Relaxed structures: amorphous Fe82P13Co5

A learned potential made each cell by melting and quenching, and DFT then relaxed it at 0 K.

A cell of the glass, with its volume free (5 Co, 82 Fe and 13 P atoms), relaxed in r2SCAN:
100
Lattice="10.5951 0 0 0 10.5951 0 0 0 10.5951" pbc="T T T"
Fe 8.976 4.362 0.099
P 8.802 0.008 0.187
Fe 9.285 6.94 0.223
Fe 0.19 9.601 0.216
Fe 5.438 1.993 0.278
Fe 10.438 1.634 0.39
Fe 2.418 0.721 0.475
Fe 7.078 6.069 1.12
Fe 2.919 8.972 1.087
Fe 8.228 8.755 1.322
P 0.296 3.886 1.424
Fe 3.911 6.725 1.41
Fe 4.751 10.541 1.394
Fe 3.481 2.591 1.456
Fe 5.791 8.328 1.506
Fe 1.138 7.114 1.565
Fe 4.974 4.524 1.727
Fe 2.355 4.788 1.696
Fe 7.123 0.627 1.828
Co 7.048 3.347 1.92
P 1.178 10.323 2.096
Fe 9.209 2.789 2.349
Fe 9.506 5.7 2.297
Fe 9.557 0.403 2.484
Fe 1.31 2.154 2.592
P 5.312 1.899 2.8
Fe 3.203 0.63 3.187
P 7.363 5.288 3.196
Fe 9.864 8.561 3.194
Co 7.342 7.556 3.296
Fe 4.125 8.531 3.311
Fe 5.218 6.344 3.429
Fe 1.83 8.54 3.415
P 7.79 9.731 3.395
Fe 2.807 6.053 3.663
Fe 3.406 3.576 3.825
Fe 0.739 4.268 3.886
P 0.599 6.717 3.911
Fe 5.66 10.285 3.892
Fe 7.505 1.75 4.093
Fe 5.83 3.824 4.081
Fe 0.891 0.052 4.261
Fe 10.214 2.079 4.446
Fe 8.659 3.955 4.527
Fe 9.052 6.56 4.679
Fe 9.155 10.572 4.948
Fe 4.837 1.661 5.194
Fe 2.111 2.081 5.226
Fe 3.102 9.913 5.206
Fe 6.856 5.949 5.394
Fe 5.185 7.959 5.457
Fe 7.645 8.578 5.472
Fe 4.614 5.304 5.617
Fe 0.112 8.552 5.622
Fe 2.767 7.368 5.663
Co 2.38 4.683 5.906
Fe 0.284 5.911 6.071
Fe 6.625 3.229 6.184
Fe 7.083 0.61 6.276
P 5.126 10.186 6.272
Fe 0.168 3.549 6.378
Fe 8.818 2.117 6.521
Fe 0.363 0.776 6.665
Fe 8.488 4.927 6.735
Fe 4.07 3.273 6.896
P 1.839 9.427 7.04
P 8.864 9.809 7.021
Fe 3.276 0.708 7.228
Fe 9.001 7.367 7.203
P 1.875 2.49 7.606
Fe 6.259 7.039 7.562
Fe 3.959 8.599 7.592
Fe 3.871 6.065 7.795
Fe 1.484 7.143 7.755
Co 5.859 4.622 7.929
Fe 6.538 9.431 7.934
Fe 1.884 4.682 8.215
Fe 0.039 9.246 8.247
Fe 6.108 1.729 8.411
Fe 8.06 3.423 8.49
Fe 10.056 5.395 8.459
Fe 8.798 0.796 8.636
Fe 10.403 2.84 8.762
Fe 1.236 0.727 8.999
Fe 7.773 5.877 9.091
Fe 3.662 2.366 9.169
Fe 8.622 8.802 9.252
Co 2.299 9.215 9.322
Fe 4.221 0.097 9.477
P 0.565 7.612 9.768
Fe 5.363 6.158 9.945
Fe 2.792 6.853 9.902
Fe 4.724 8.443 9.866
Fe 3.655 4.562 10.118
P 6.914 7.81 10.137
Fe 6.4 4.029 10.189
Fe 6.579 10.279 10.212
Fe 1.724 3.02 10.418
Fe 0.813 5.405 10.379
Fe 7.936 2.085 10.542

A cell of the glass, with its volume free (5 Co, 82 Fe and 13 P atoms), relaxed in r2SCAN:
100
Lattice="10.61 0 0 0 10.61 0 0 0 10.61" pbc="T T T"
Co 8.443 2.793 0.034
Fe 3.637 8.346 0.12
Fe 7.742 7.326 0.482
Fe 4.857 0.032 0.675
Fe 8.932 0.671 0.748
Fe 2.688 1.941 0.743
Fe 6.147 2.677 0.812
Fe 3.782 5.994 0.769
Fe 1.277 8.533 0.802
P 7.105 9.587 1.021
Fe 6.231 5.162 1.187
P 8.643 5.233 1.193
Fe 9.449 9.005 1.179
Fe 0.637 0.202 1.32
P 1.621 4.133 1.308
Fe 5.569 7.751 1.647
Fe 4.017 3.871 1.743
Fe 10.587 2.417 1.784
Fe 10.274 6.822 1.841
Fe 2.862 10.249 2.099
Fe 6.955 0.935 2.417
Fe 8.36 3.157 2.416
Fe 4.464 1.689 2.455
Fe 2.976 7.755 2.463
Fe 2.275 5.456 3.024
Fe 7.506 6.102 2.966
Fe 2.077 2.694 3.083
Fe 10.285 4.685 3.067
Fe 4.715 5.817 3.106
Fe 7.915 8.577 3.053
Fe 5.11 9.899 3.118
Fe 0.445 8.893 3.164
Fe 6.14 3.578 3.253
Fe 9.312 0.283 3.393
P 1.086 0.661 3.453
P 9.363 6.838 4.056
Fe 3.227 0.976 4.412
Co 7.867 1.994 4.392
Fe 5.349 7.883 4.405
Fe 5.561 1.458 4.477
Fe 10.262 2.419 4.525
Fe 2.654 9.228 4.452
Fe 3.961 3.546 4.591
P 1.311 4.157 4.605
P 3.204 6.963 4.633
Fe 8.409 4.543 4.717
P 6.247 5.432 4.742
Fe 0.934 6.889 4.705
Fe 7.07 9.983 4.897
Fe 9.509 8.894 5.094
Fe 7.448 7.244 5.435
Fe 0.704 10.433 5.503
Fe 4.769 9.955 5.738
Fe 6.118 3.584 6.003
Fe 9.023 0.427 6.125
Fe 2.148 2.616 6.06
Fe 2.432 5.331 6.155
Fe 4.703 6.126 6.177
P 6.839 1.421 6.342
Fe 10.457 4.481 6.295
P 2.789 0.236 6.489
Fe 8.604 2.79 6.5
Fe 9.573 6.785 6.463
Fe 2.904 8.155 6.678
Fe 4.587 1.672 6.806
P 8.087 8.935 6.963
Fe 5.884 8.177 7.099
Fe 0.17 1.935 7.189
Fe 7.99 4.977 7.155
Fe 10.347 8.82 7.523
Fe 3.939 3.842 7.565
Fe 1.089 6.606 7.682
Fe 6.454 10.511 7.842
Co 5.87 5.284 7.897
Fe 1.226 10.542 7.975
Fe 1.281 4.108 8.164
Fe 6.735 2.806 8.417
Fe 7.842 7.103 8.408
Fe 3.996 10.167 8.356
Fe 2.483 1.9 8.468
P 9.833 5.557 8.477
Co 9.441 3.412 8.552
P 4.191 7.92 8.56
Fe 8.928 1.05 8.678
Fe 3.276 5.924 8.719
Co 1.854 8.405 9.003
Fe 4.63 1.725 9.439
Fe 8.284 9.317 9.451
Fe 7.676 4.898 9.681
Fe 5.916 8.978 9.744
Fe 5.657 6.615 9.841
Fe 10.086 7.436 9.78
Fe 10.56 9.943 9.814
Fe 0.409 1.867 9.902
Fe 5.083 4.21 9.866
Fe 2.736 3.9 9.955
Fe 6.868 0.777 10.058
Fe 2.425 10.528 10.176
Fe 10.389 4.427 10.601
Fe 1.515 6.253 10.554

A cell of the glass, with its volume free (5 Co, 82 Fe and 13 P atoms), relaxed in r2SCAN:
100
Lattice="10.6051 0 0 0 10.6051 0 0 0 10.6051" pbc="T T T"
Fe 6.013 1.496 0.04
P 5.631 7.398 0.086
P 9.936 1.446 0.243
Fe 10.004 3.858 0.218
Fe 3.776 2.409 0.267
Fe 1.843 4.548 0.303
Fe 3.691 6.533 0.724
Fe 7.669 8.435 0.72
Fe 6.11 3.851 0.781
Fe 0.777 10.012 1.047
Fe 1.205 7.342 1.083
Fe 3.2 8.829 1.126
P 4.637 0.082 1.258
Fe 9.271 6.583 1.409
P 8.232 4.532 1.593
Fe 7.797 2.198 1.819
Fe 6.588 6.2 1.827
Fe 2.538 0.703 1.942
Fe 9.076 10.523 1.921
Fe 0.287 1.902 2.221
Fe 4.307 4.681 2.31
P 2.047 5.451 2.277
Fe 6.716 10.537 2.313
Fe 5.01 2.082 2.416
Fe 2.323 3.115 2.375
Fe 5.247 8.369 2.401
Fe 10.513 4.41 2.563
Fe 10.011 8.517 2.659
Fe 7.625 8.075 3.147
Fe 6.551 4.06 3.172
Co 3.222 6.998 3.183
Fe 1.915 9.007 3.205
Co 0.502 6.645 3.269
Fe 4.28 10.445 3.505
P 9.056 1.466 3.674
Fe 8.44 5.84 3.757
Co 0.261 0.017 3.872
Fe 5.614 6.483 4.061
Fe 2.453 1.439 4.225
Fe 6.686 1.787 4.294
Fe 2.311 4.49 4.411
Fe 8.386 9.961 4.389
Fe 0.439 2.653 4.515
Fe 4.464 3.215 4.516
Fe 8.698 3.518 4.639
Fe 6.089 9.304 4.754
Fe 0.095 5.157 4.99
Fe 3.865 8.577 5.025
P 3.525 6.278 5.285
Fe 1.474 7.346 5.264
Fe 9.695 7.636 5.298
Fe 6.608 4.623 5.456
Fe 1.958 9.862 5.49
Fe 7.359 7.258 5.68
Fe 4.159 0.562 5.808
P 10.14 9.797 5.938
Fe 8.941 1.289 6.067
P 6.502 0.572 6.183
Fe 8.758 5.408 6.3
Fe 2.707 2.66 6.391
Fe 4.509 4.719 6.631
Fe 5.552 2.622 6.697
Fe 10.389 3.508 6.674
Fe 5.195 7.109 6.66
Fe 7.81 9.368 6.706
Fe 0.761 1.026 6.781
Fe 2.166 5.072 6.813
Fe 7.868 3.14 7.154
Fe 2.835 7.588 7.224
Fe 0.236 6.19 7.315
Fe 5.3 9.471 7.359
Fe 0.616 8.632 7.674
Fe 2.849 10.035 7.722
Fe 6.874 5.309 7.819
Fe 8.824 7.333 8.063
Fe 9.492 10.258 8.094
Fe 7.145 0.983 8.345
Fe 4.647 1.203 8.408
P 2.304 1.635 8.476
Fe 9.746 2.056 8.581
Co 9.206 4.702 8.552
Fe 6.474 7.583 8.635
Fe 3.278 3.659 8.651
Fe 0.9 3.988 8.737
Fe 4.647 5.912 8.806
Co 5.68 3.467 8.949
P 7.764 9.285 9.031
Fe 2.191 6.243 9.175
Fe 4.004 8.294 9.222
Fe 0.799 0.109 9.283
Fe 7.878 3.074 9.836
P 1.71 8.644 9.781
Fe 10.451 6.224 9.867
Fe 3.204 0.056 10.07
Fe 5.782 9.727 10.131
Fe 7.706 5.794 10.152
Fe 9.859 8.664 10.252
Fe 8.105 0.359 10.438
P 4.156 4.56 10.497
Fe 1.443 2.122 10.561

A cell of the glass, with its volume free (5 Co, 82 Fe and 13 P atoms), relaxed in r2SCAN:
100
Lattice="10.6011 0 0 0 10.6011 0 0 0 10.6011" pbc="T T T"
Fe 2.051 4.129 0.038
Fe 8.36 3.632 0.052
Fe 3.975 5.705 0.053
Fe 8.539 1.24 0.349
Fe 9.288 9.547 0.332
Fe 3.347 8.06 0.395
Fe 1.008 8.61 0.413
Fe 0.577 0.484 0.846
Fe 6.174 4.521 0.776
Fe 0.055 2.787 0.874
Co 1.453 6.198 0.946
P 5.48 8.616 0.868
Fe 2.995 1.929 0.986
Fe 7.488 7.913 1.044
Fe 4.479 10.556 1.003
Fe 5.867 2.03 1.074
Fe 9.758 7.165 1.3
Fe 3.95 3.989 1.92
Fe 5.379 6.538 2.01
Fe 9.8 4.845 2.112
Fe 6.843 10.443 2.119
Fe 2.366 9.932 2.202
Fe 8.095 2.769 2.269
Co 7.632 5.659 2.263
P 8.682 9.054 2.446
Fe 1.533 4.203 2.541
Fe 2.998 6.939 2.535
Fe 9.543 0.653 2.607
Fe 4.516 8.932 2.821
Fe 0.221 8.976 2.887
Fe 1.728 1.692 2.975
Fe 4.256 1.198 3.129
P 0.725 6.638 3.055
Fe 5.978 3.82 3.379
Fe 6.759 8.119 3.361
P 6.457 1.607 3.455
Fe 10.177 2.785 3.537
P 4.417 5.397 3.75
Fe 8.993 6.969 3.857
Fe 8.346 4.284 4.227
Fe 3.487 3.269 4.336
Fe 0.085 5.003 4.535
Fe 2.023 8.214 4.469
Fe 8.528 9.691 4.545
P 3.523 9.86 4.513
Fe 2.372 5.722 4.589
Fe 6.555 5.966 4.62
Fe 0.382 0.727 4.753
Fe 8.298 1.584 4.772
Fe 4.558 7.482 4.769
Fe 5.808 10.203 4.843
P 1.342 2.932 5.057
P 10.518 9.007 5.179
Fe 3.014 1.125 5.516
Fe 5.538 2.34 5.467
Fe 7.06 7.989 5.763
Fe 4.513 4.808 6.009
Fe 9.001 5.769 6.076
Fe 9.765 3.151 6.217
Fe 7.004 4.295 6.343
Fe 0.553 7.065 6.324
P 7.492 10.406 6.417
Fe 1.543 4.723 6.603
Fe 1.455 9.727 6.573
Fe 9.686 0.405 6.669
Fe 2.934 6.903 6.677
Fe 4.086 9.098 6.656
Fe 1.021 1.717 7.108
Fe 9.157 8.539 7.097
Fe 7.662 2.072 7.179
Fe 3.231 2.73 7.236
Fe 5.402 6.736 7.176
Fe 5.45 0.604 7.338
P 5.406 3.039 7.739
Fe 6.471 8.949 7.847
Fe 2.916 0.295 7.928
Fe 7.756 6.604 7.903
P 10.283 5.827 7.989
Fe 8.677 4.186 8.32
Fe 3.456 4.861 8.292
Fe 8.286 0.034 8.617
Fe 0.668 3.771 8.594
Fe 1.996 8.578 8.572
P 3.787 7.147 8.803
Co 9.726 1.979 8.879
Fe 6.29 4.813 8.87
Fe 0.367 10.396 8.9
Co 1.674 6.244 9.08
Fe 10.173 7.79 9.196
Fe 4.5 9.362 9.172
Co 6.83 2.207 9.421
P 7.983 8.347 9.442
Fe 4.517 1.188 9.529
Fe 1.845 1.934 9.459
Fe 5.853 7.179 9.761
Fe 4.413 3.421 10.01
Fe 6.591 10.321 10.204
Fe 10.306 5.184 10.281
Fe 8.029 6.014 10.335
Fe 2.535 10.366 10.268
